Relaxed structures from a DFT study of (3-dimethylaminopropyl)dimethylindium adsorbed on bare amorphous InGaZnO4

They can include metastable forms and reference structures, such as a clean host or a free molecule. Learned potentials proposed many of the starting structures, and made any amorphous part.

A slab (C7Ga12H24In13NO51Zn12), relaxed in r2SCAN+rVV10 with the first 49 atoms held:
120
Lattice="10.829 0 0 0.3179 10.7511 0 0 0 32" pbc="T T F"
H 6.159 1.301 5.038
H 9.985 6.903 5
O 6.706 1.677 5.732
H 1.831 8.44 5.737
O 10.09 6.826 5.95
H 6.772 5.285 6.134
O 8.868 9.608 6.05
O 2.513 8.651 6.381
H 3.297 10.146 6.561
Zn 3.717 7.121 6.902
Zn 6.086 3.032 7.03
O 6.423 4.947 6.963
O 2.601 5.678 7.016
In 7.698 0.346 7.124
Zn 0.766 6.134 7.088
Ga 9.493 8.29 7.071
O 3.888 10.652 7.162
O 5.386 7.717 7.442
O 4.489 2.702 8.114
O 0.259 7.92 8.051
O 1.716 3.176 8.243
Zn 1.709 9.127 8.236
Ga 4.83 9.322 8.173
O 7.258 2.042 8.269
In 2.622 1.39 8.402
H 9.552 5.044 8.396
O 10.501 5.272 8.447
O 8.415 7.617 8.45
O 6.345 10.305 8.376
In 3.377 4.463 8.578
In 6.727 6.307 8.645
O 9.246 10.389 8.787
O 0.994 0.127 8.881
O 3.435 8.629 9.243
In 5.629 1.426 9.6
O 8.09 4.944 9.619
O 4.987 5.459 9.582
Ga 10.218 0.599 9.681
O 9.913 2.411 9.734
Zn 8.079 2.971 9.749
In 10.23 7.105 9.838
In 7.68 9.351 9.783
In 0.573 3.853 9.89
O 3.678 0.929 10.12
O 2.184 5.177 10.183
Zn 4.381 7.154 10.381
O 6.287 7.765 10.385
O 6.467 2.804 10.964
Zn 2.419 8.977 10.968
O 6.542 0.066 10.972
O 0.603 8.436 10.963
O 10.436 5.528 11.197
O 8.828 8.285 11.206
Zn 5.716 4.569 11.299
O 1.527 2.49 11.437
Ga 8.698 5.007 11.418
O 9.997 0.304 11.532
Ga 2.937 1.265 11.796
O 3.197 7.297 11.901
Ga 10.203 9.265 12.059
In 2.376 5.365 12.221
O 7.179 5.687 12.187
Ga 7.088 7.559 12.163
O 9.027 3.4 12.272
O 2.857 10.266 12.288
In 10.683 2.042 12.631
O 4.277 4.572 12.614
In 6.405 1.163 12.654
O 4.356 1.684 12.904
O 5.726 8.305 13.248
Zn 3.867 8.432 13.356
O 8.23 7.939 13.637
O 1.22 4.697 13.819
O 10.712 9.574 13.84
O 6.548 2.884 13.947
Ga 4.715 3.282 13.854
O 1.388 1.49 14.043
Ga 8.292 3.344 13.996
Zn 1.889 10.395 14
O 7.556 10.575 14.02
Zn 9.031 0.101 14.444
O 9.435 1.948 14.387
Zn 0.806 8.018 14.749
O 2.501 8.706 14.675
Ga 6.733 8.978 14.711
O 8.892 4.897 14.801
Ga 8.58 6.734 14.922
In 1.971 3.08 15.218
Ga 10.767 5.027 15.18
H 4.763 10.401 15.224
O 10.418 6.843 15.445
O 3.924 3.342 15.45
C 5.454 9.921 15.93
O 7.424 7.572 16.055
H 5.679 0.014 16.369
O 0.567 3.907 16.411
H 9.915 10.057 16.535
H 7.961 0.067 16.63
H 4.481 8.14 16.757
C 4.646 9.191 17.007
H 3.638 9.618 17.043
C 9.054 10.282 17.183
H 5.659 6.695 17.741
In 8.32 8.325 17.791
H 9.108 0.182 17.973
C 5.175 9.322 18.43
H 8.865 5.753 18.476
H 10.347 6.697 18.588
H 5.562 10.333 18.583
C 9.284 6.696 18.829
C 5.762 6.985 18.783
N 6.243 8.378 18.873
H 4.343 9.181 19.136
H 6.489 6.327 19.256
H 4.797 6.884 19.295
H 9.177 6.745 19.913
C 6.551 8.69 20.28
H 6.913 9.716 20.356
H 7.317 8.01 20.649
H 5.654 8.587 20.903

A slab (C7Ga12H24In13NO51Zn12), relaxed in r2SCAN+rVV10 with the first 49 atoms held:
120
Lattice="10.829 0 0 0.3179 10.7511 0 0 0 32" pbc="T T F"
H 6.159 1.301 5.038
H 9.985 6.903 5
O 6.706 1.677 5.732
H 1.831 8.44 5.737
O 10.09 6.826 5.95
H 6.772 5.285 6.134
O 8.868 9.608 6.05
O 2.513 8.651 6.381
H 3.297 10.146 6.561
Zn 3.717 7.121 6.902
Zn 6.086 3.032 7.03
O 6.423 4.947 6.963
O 2.601 5.678 7.016
In 7.698 0.346 7.124
Zn 0.766 6.134 7.088
Ga 9.493 8.29 7.071
O 3.888 10.652 7.162
O 5.386 7.717 7.442
O 4.489 2.702 8.114
O 0.259 7.92 8.051
O 1.716 3.176 8.243
Zn 1.709 9.127 8.236
Ga 4.83 9.322 8.173
O 7.258 2.042 8.269
In 2.622 1.39 8.402
H 9.552 5.044 8.396
O 10.501 5.272 8.447
O 8.415 7.617 8.45
O 6.345 10.305 8.376
In 3.377 4.463 8.578
In 6.727 6.307 8.645
O 9.246 10.389 8.787
O 0.994 0.127 8.881
O 3.435 8.629 9.243
In 5.629 1.426 9.6
O 8.09 4.944 9.619
O 4.987 5.459 9.582
Ga 10.218 0.599 9.681
O 9.913 2.411 9.734
Zn 8.079 2.971 9.749
In 10.23 7.105 9.838
In 7.68 9.351 9.783
In 0.573 3.853 9.89
O 3.678 0.929 10.12
O 2.184 5.177 10.183
Zn 4.381 7.154 10.381
O 6.287 7.765 10.385
O 6.467 2.804 10.964
Zn 2.419 8.977 10.968
O 6.545 0.061 11.022
O 0.606 8.42 10.989
Zn 5.715 4.557 11.249
O 10.44 5.541 11.194
O 8.821 8.299 11.189
O 1.509 2.444 11.421
Ga 8.701 5.024 11.408
O 10.015 0.289 11.529
Ga 2.932 1.262 11.794
O 3.225 7.303 11.915
Ga 7.123 7.509 12.122
Ga 10.2 9.26 12.079
O 9.009 3.425 12.238
In 2.354 5.373 12.228
O 7.15 5.658 12.159
O 2.901 10.25 12.285
O 4.264 4.587 12.522
In 10.665 2.055 12.638
In 6.384 1.139 12.717
O 4.324 1.691 12.948
O 5.815 8.373 13.272
Zn 3.921 8.431 13.357
O 8.377 7.767 13.56
O 1.188 4.552 13.727
Ga 4.671 3.356 13.806
O 6.496 2.886 13.95
Ga 8.236 3.384 13.944
O 10.664 9.541 13.87
Zn 1.812 10.323 13.916
O 1.307 1.413 14.075
O 9.323 1.939 14.276
O 7.495 10.604 14.267
Ga 7.097 8.843 14.545
O 2.511 8.675 14.638
Zn 9.058 0.092 14.736
O 8.874 4.893 14.801
Zn 0.812 7.982 14.768
Ga 10.779 4.925 15.021
Ga 8.639 6.748 15.095
H 3.897 0.349 15.347
In 2.059 2.759 15.424
O 3.854 3.621 15.362
O 10.506 6.724 15.458
O 7.489 7.82 16.013
H 10.473 0.751 16.117
H 4.806 1.615 16.195
C 4.149 0.757 16.33
O 0.454 3.718 16.277
H 2.296 10.151 16.437
H 8.681 0.945 16.637
C 9.707 0.662 16.893
H 4.973 10.735 16.921
N 2.911 1.19 17.027
H 7.717 3.587 17.241
C 2.46 10.729 17.348
H 10.089 10.51 17.491
H 1.193 0.239 17.803
In 10.23 2.675 17.887
H 3.706 2.871 17.99
H 3.031 10.095 18.038
C 8.381 3.797 18.081
H 8.577 4.871 18.101
C 3.333 1.886 18.285
H 4.189 1.321 18.679
H 1.476 3.926 18.931
H 7.857 3.533 19.002
C 1.12 2.935 19.237
C 2.311 1.997 19.412
H 1.982 0.997 19.707
H 0.658 3.076 20.219
H 2.91 2.352 20.261

A slab (C7Ga12H24In13NO51Zn12), relaxed in r2SCAN+rVV10 with the first 49 atoms held:
120
Lattice="10.829 0 0 0.3179 10.7511 0 0 0 32" pbc="T T F"
H 6.159 1.301 5.038
H 9.985 6.903 5
O 6.706 1.677 5.732
H 1.831 8.44 5.737
O 10.09 6.826 5.95
H 6.772 5.285 6.134
O 8.868 9.608 6.05
O 2.513 8.651 6.381
H 3.297 10.146 6.561
Zn 3.717 7.121 6.902
Zn 6.086 3.032 7.03
O 6.423 4.947 6.963
O 2.601 5.678 7.016
In 7.698 0.346 7.124
Zn 0.766 6.134 7.088
Ga 9.493 8.29 7.071
O 3.888 10.652 7.162
O 5.386 7.717 7.442
O 4.489 2.702 8.114
O 0.259 7.92 8.051
O 1.716 3.176 8.243
Zn 1.709 9.127 8.236
Ga 4.83 9.322 8.173
O 7.258 2.042 8.269
In 2.622 1.39 8.402
H 9.552 5.044 8.396
O 10.501 5.272 8.447
O 8.415 7.617 8.45
O 6.345 10.305 8.376
In 3.377 4.463 8.578
In 6.727 6.307 8.645
O 9.246 10.389 8.787
O 0.994 0.127 8.881
O 3.435 8.629 9.243
In 5.629 1.426 9.6
O 8.09 4.944 9.619
O 4.987 5.459 9.582
Ga 10.218 0.599 9.681
O 9.913 2.411 9.734
Zn 8.079 2.971 9.749
In 10.23 7.105 9.838
In 7.68 9.351 9.783
In 0.573 3.853 9.89
O 3.678 0.929 10.12
O 2.184 5.177 10.183
Zn 4.381 7.154 10.381
O 6.287 7.765 10.385
O 6.467 2.804 10.964
Zn 2.419 8.977 10.968
O 6.556 0.065 11.001
O 0.605 8.431 10.96
O 10.436 5.532 11.195
O 8.822 8.294 11.199
Zn 5.693 4.55 11.292
O 1.5 2.457 11.437
Ga 8.703 4.992 11.416
O 9.978 0.289 11.509
Ga 2.936 1.263 11.805
O 3.239 7.315 11.921
Ga 7.119 7.503 12.099
Ga 10.217 9.267 12.08
In 2.37 5.394 12.227
O 7.16 5.656 12.168
O 9.04 3.421 12.304
O 2.894 10.249 12.297
In 10.646 1.98 12.643
O 4.26 4.569 12.607
In 6.444 1.177 12.68
O 4.376 1.681 12.894
O 5.806 8.37 13.252
Zn 3.901 8.491 13.355
O 8.356 7.801 13.563
Ga 4.709 3.28 13.848
O 1.233 4.742 13.844
O 10.729 9.578 13.826
O 6.55 2.913 13.939
O 1.388 1.485 14.029
Ga 8.3 3.368 14.025
Zn 1.864 10.381 13.994
O 7.534 10.669 14.21
O 9.385 1.922 14.359
Ga 7.097 8.946 14.447
O 2.538 8.715 14.695
Zn 0.8 8.073 14.775
O 8.872 4.925 14.88
Zn 9.104 0.142 14.989
Ga 8.631 6.772 15.043
In 1.966 3.074 15.203
Ga 10.778 5.037 15.202
O 3.918 3.329 15.442
O 10.452 6.85 15.518
O 7.418 7.852 15.957
O 0.539 3.858 16.397
H 9.632 9.049 16.771
C 9.394 10.12 16.822
H 8.314 10.241 17.018
H 4.852 8.718 17.57
H 5.645 10.298 17.687
H 0.442 10.748 17.683
C 9.884 0.042 17.919
H 9.651 1.109 17.971
H 8.335 5.759 18.049
In 7.463 8.319 18.102
C 5.558 9.314 18.15
H 9.693 6.796 18.501
H 7.53 0.909 18.708
C 8.632 6.606 18.672
H 5.166 9.438 19.159
H 10.488 9.146 19.279
C 10.024 10.138 19.286
C 7.573 0.464 19.7
H 8.484 6.325 19.714
N 8.609 9.938 19.658
H 6.554 0.294 20.044
H 10.521 10.733 20.069
H 8.068 1.169 20.382
H 9.084 8.348 20.94
C 8.534 9.288 20.968
H 7.492 9.081 21.219
H 8.963 9.923 21.754

A slab (C7Ga12H24In13NO51Zn12), relaxed in r2SCAN+rVV10 with the first 49 atoms held:
120
Lattice="10.829 0 0 0.3179 10.7511 0 0 0 32" pbc="T T F"
H 6.159 1.301 5.038
H 9.985 6.903 5
O 6.706 1.677 5.732
H 1.831 8.44 5.737
O 10.09 6.826 5.95
H 6.772 5.285 6.134
O 8.868 9.608 6.05
O 2.513 8.651 6.381
H 3.297 10.146 6.561
Zn 3.717 7.121 6.902
Zn 6.086 3.032 7.03
O 6.423 4.947 6.963
O 2.601 5.678 7.016
In 7.698 0.346 7.124
Zn 0.766 6.134 7.088
Ga 9.493 8.29 7.071
O 3.888 10.652 7.162
O 5.386 7.717 7.442
O 4.489 2.702 8.114
O 0.259 7.92 8.051
O 1.716 3.176 8.243
Zn 1.709 9.127 8.236
Ga 4.83 9.322 8.173
O 7.258 2.042 8.269
In 2.622 1.39 8.402
H 9.552 5.044 8.396
O 10.501 5.272 8.447
O 8.415 7.617 8.45
O 6.345 10.305 8.376
In 3.377 4.463 8.578
In 6.727 6.307 8.645
O 9.246 10.389 8.787
O 0.994 0.127 8.881
O 3.435 8.629 9.243
In 5.629 1.426 9.6
O 8.09 4.944 9.619
O 4.987 5.459 9.582
Ga 10.218 0.599 9.681
O 9.913 2.411 9.734
Zn 8.079 2.971 9.749
In 10.23 7.105 9.838
In 7.68 9.351 9.783
In 0.573 3.853 9.89
O 3.678 0.929 10.12
O 2.184 5.177 10.183
Zn 4.381 7.154 10.381
O 6.287 7.765 10.385
O 6.467 2.804 10.964
Zn 2.419 8.977 10.968
O 6.553 0.066 10.997
O 0.607 8.416 10.989
O 10.431 5.524 11.191
O 8.832 8.298 11.197
Zn 5.683 4.552 11.293
O 1.507 2.472 11.426
Ga 8.697 4.996 11.414
O 10.003 0.283 11.535
Ga 2.929 1.271 11.793
O 3.233 7.308 11.912
Ga 7.116 7.503 12.095
Ga 10.231 9.247 12.118
In 2.354 5.4 12.228
O 7.153 5.655 12.165
O 9.006 3.405 12.282
O 2.866 10.27 12.273
In 10.659 2.032 12.633
O 4.252 4.574 12.608
In 6.417 1.198 12.657
O 4.359 1.688 12.895
O 5.769 8.371 13.22
Zn 3.871 8.451 13.373
O 8.323 7.825 13.556
O 1.181 4.67 13.781
O 6.535 2.9 13.949
Ga 4.69 3.288 13.853
O 10.69 9.601 13.906
O 1.358 1.478 14.041
Ga 8.274 3.401 14.013
Zn 1.884 10.379 13.976
O 7.545 10.647 14.148
O 9.416 2.004 14.394
Ga 7.025 8.937 14.437
Zn 9.102 0.162 14.661
O 2.541 8.742 14.687
O 8.847 4.954 14.835
Ga 8.61 6.803 15.047
Ga 10.761 5.071 15.146
In 1.935 3.079 15.205
Zn 0.788 8.309 15.285
O 3.888 3.345 15.438
O 10.418 6.857 15.479
O 7.383 7.877 15.949
H 4.948 9.695 16.035
H 5.486 0.49 16.233
H 9.397 9.578 16.274
O 0.539 3.935 16.383
H 8.318 0.498 16.516
H 0.839 0.096 16.743
C 5.49 10.331 16.747
H 3.037 9.154 17.002
C 9.096 10.367 16.983
H 2.595 7.483 17.36
N 0.982 8.849 17.358
H 4.767 10.611 17.517
C 2.403 8.525 17.619
In 7.2 9.301 17.648
C 0.791 10.307 17.627
C 10.201 10.738 17.97
H 9.923 1.074 18.084
H 0.402 6.962 18.058
H 9.932 8.155 18.057
C 10.992 8.007 18.249
H 1.441 10.587 18.467
H 2.631 8.68 18.681
H 9.966 10.347 18.966
H 7.809 7.175 19.231
H 0.376 8.236 19.3
C 7.384 8.151 19.47
H 6.413 7.997 19.938
H 8.041 8.647 20.186

A slab (C7Ga12H24In13NO51Zn12), relaxed in r2SCAN+rVV10 with the first 49 atoms held:
120
Lattice="10.829 0 0 0.3179 10.7511 0 0 0 32" pbc="T T F"
H 6.159 1.301 5.038
H 9.985 6.903 5
O 6.706 1.677 5.732
H 1.831 8.44 5.737
O 10.09 6.826 5.95
H 6.772 5.285 6.134
O 8.868 9.608 6.05
O 2.513 8.651 6.381
H 3.297 10.146 6.561
Zn 3.717 7.121 6.902
Zn 6.086 3.032 7.03
O 6.423 4.947 6.963
O 2.601 5.678 7.016
In 7.698 0.346 7.124
Zn 0.766 6.134 7.088
Ga 9.493 8.29 7.071
O 3.888 10.652 7.162
O 5.386 7.717 7.442
O 4.489 2.702 8.114
O 0.259 7.92 8.051
O 1.716 3.176 8.243
Zn 1.709 9.127 8.236
Ga 4.83 9.322 8.173
O 7.258 2.042 8.269
In 2.622 1.39 8.402
H 9.552 5.044 8.396
O 10.501 5.272 8.447
O 8.415 7.617 8.45
O 6.345 10.305 8.376
In 3.377 4.463 8.578
In 6.727 6.307 8.645
O 9.246 10.389 8.787
O 0.994 0.127 8.881
O 3.435 8.629 9.243
In 5.629 1.426 9.6
O 8.09 4.944 9.619
O 4.987 5.459 9.582
Ga 10.218 0.599 9.681
O 9.913 2.411 9.734
Zn 8.079 2.971 9.749
In 10.23 7.105 9.838
In 7.68 9.351 9.783
In 0.573 3.853 9.89
O 3.678 0.929 10.12
O 2.184 5.177 10.183
Zn 4.381 7.154 10.381
O 6.287 7.765 10.385
O 6.467 2.804 10.964
Zn 2.419 8.977 10.968
O 6.554 0.065 11.003
O 0.635 8.388 10.986
O 10.399 5.517 11.168
O 8.849 8.319 11.167
O 1.581 2.454 11.345
Zn 5.671 4.549 11.314
Ga 8.678 4.979 11.425
O 10.049 0.331 11.562
Ga 2.951 1.25 11.809
O 3.262 7.28 11.95
Ga 10.251 9.291 12.035
Ga 7.157 7.505 12.103
In 2.364 5.347 12.22
O 7.133 5.653 12.167
O 8.979 3.395 12.322
O 2.98 10.213 12.279
In 6.457 1.203 12.654
O 4.249 4.533 12.672
In 10.86 2.379 12.751
O 4.389 1.634 12.93
O 5.903 8.397 13.283
Zn 3.995 8.546 13.287
O 0.953 4.454 13.454
O 8.463 7.747 13.506
O 10.755 9.548 13.847
Ga 4.644 3.214 13.885
Zn 1.892 10.392 13.932
O 1.513 1.496 13.97
O 6.533 2.887 13.986
Ga 8.287 3.386 14.074
O 7.64 10.637 14.157
Zn 9.2 0.216 14.303
O 9.523 2.045 14.468
Ga 7.246 8.875 14.494
O 2.626 8.766 14.655
Zn 0.971 8.008 14.758
O 8.966 4.897 14.894
Ga 10.929 4.87 15.045
Ga 8.813 6.77 15.042
H 3.943 5.882 15.128
H 5.659 6.266 15.408
O 10.67 6.719 15.351
O 3.86 3.252 15.51
H 4.413 7.504 15.7
C 4.64 6.432 15.761
In 1.945 2.324 15.864
O 7.683 7.876 15.975
O 0.817 3.931 16.353
H 6.994 2.267 16.603
H 2.946 10.521 16.617
H 7.455 3.977 16.766
H 2.463 5.663 16.845
N 4.509 5.964 17.144
C 2.213 0.616 17.169
C 6.9 3.157 17.226
In 4.821 3.674 17.382
H 1.254 0.324 17.599
C 3.108 6.106 17.611
H 6.438 6.688 17.569
H 2.867 7.174 17.703
H 2.89 0.877 17.983
C 5.443 6.701 18.011
H 5.131 7.75 18.1
H 7.334 2.958 18.205
H 2.304 3.333 18.424
C 3.179 3.861 18.803
C 2.868 5.359 18.919
H 5.468 6.255 19.005
H 1.819 5.514 19.188
H 3.46 5.814 19.719
H 3.431 3.423 19.769
